Relaxed surfaces of Bi2FeGaO6 (P1)

Miller indices refer to the conventional cell with roughly a = 3.8 Å, b = 6.0 Å, c = 6.0 Å, alpha = 75.4°, beta = 87.4°, gamma = 87.6°. A slab's termination, or an adsorbate's site, needn't be the most stable one. Unless it was free, the lattice is the bulk crystal's, which may come from another functional.

A (100) slab (12 Bi, 6 Fe, 6 Ga and 36 O atoms), relaxed in r2SCAN+U with the first 20 atoms held:
60
Lattice="7.3652 0 0 -0.0863 9.5293 0 0 0 23.9843" pbc="T T F"
Ga 1.734 2.995 11.04
Fe 5.442 3.004 11.036
O 7.3 3.77 11.038
Fe 1.716 7.768 11.036
Ga 5.373 7.759 11.04
O 3.574 8.535 11.038
O 3.555 3.589 11.102
O 7.195 8.353 11.102
O 1.62 1.176 11.199
O 5.565 1.174 11.224
O 1.839 5.939 11.224
O 5.26 5.941 11.199
Bi 7.338 0.417 12.593
Bi 3.612 5.181 12.593
Bi 3.662 0.344 12.777
Bi 7.302 5.108 12.777
O 1.66 3.695 12.948
O 5.485 3.734 12.931
O 1.759 8.499 12.931
O 5.3 8.46 12.948
O 3.539 3.346 7.175
O -0.016 3.384 7.158
O 3.624 8.148 7.158
O 7.178 8.11 7.175
Fe 5.456 2.789 7.33
Fe 1.73 7.554 7.33
Ga 1.759 2.709 7.43
Ga 5.398 7.474 7.43
O 1.736 0.905 7.486
O 5.51 0.985 7.531
O 1.784 5.75 7.531
O 5.376 5.67 7.486
Bi 7.326 0.175 8.747
Bi 3.601 4.94 8.747
Bi 3.666 0.134 8.81
Bi 7.305 4.899 8.81
O 5.455 3.472 9.114
O 1.73 8.237 9.114
O 1.722 3.475 9.158
O 5.361 8.239 9.158
O 7.274 4.01 14.818
O 3.548 8.775 14.818
Ga 1.714 3.213 14.87
Fe 5.437 3.204 14.871
O 3.544 3.792 14.914
Fe 1.712 7.969 14.871
Ga 5.354 7.978 14.87
O 7.183 8.556 14.914
O 1.497 1.395 14.966
O 5.137 6.16 14.966
O 5.454 1.368 15.105
O 1.728 6.132 15.105
Bi 0.104 0.532 16.415
Bi 3.743 5.297 16.415
Bi 3.799 0.466 16.551
Bi 0.073 5.231 16.551
O 5.498 3.997 16.719
O 1.772 8.761 16.719
O 1.625 3.835 16.751
O 5.265 8.599 16.751

A (111) slab (8 Bi, 4 Fe, 4 Ga and 24 O atoms), relaxed in r2SCAN+U with the first 20 atoms held:
40
Lattice="6.9706 0 0 3.1109 6.2728 0 0 0 25.261" pbc="T T F"
O 8.036 2.605 10.285
O 5.997 5.841 10.297
O 5.534 1.276 10.4
O 3.727 4.18 10.382
Bi 5.847 3.55 10.965
Bi 0.952 0.511 11.06
Fe 4.3 0.372 11.429
Ga 2.392 3.492 11.426
O 2.827 1.647 11.922
O 8.054 4.825 11.854
O 3.015 3.788 13.339
O 4.835 0.751 13.351
O 5.676 5.363 13.437
O 7.483 2.459 13.455
Bi 7.797 4.734 14.02
Bi 2.901 1.695 14.114
Fe 6.249 1.556 14.483
Ga 4.341 4.675 14.481
O 3.032 6.008 14.909
O 4.776 2.83 14.976
O 6.179 1.492 7.167
O 4.125 4.734 7.181
O 3.655 0.305 7.508
O 1.934 3.065 7.509
Bi 9.218 5.736 7.84
Bi 3.976 2.507 7.874
Ga 7.445 2.344 8.288
Fe 5.512 5.518 8.287
O 6.147 3.687 8.832
O 0.856 0.453 8.907
O 6.843 1.976 16.406
O 4.99 5.007 16.379
O 4.625 0.384 16.653
O 2.594 3.719 16.718
Bi 9.813 5.928 17.064
Bi 4.926 2.905 17.154
Fe 8.215 2.73 17.53
Ga 6.284 5.88 17.451
O 2.081 1.046 17.997
O 6.892 4.158 18.071
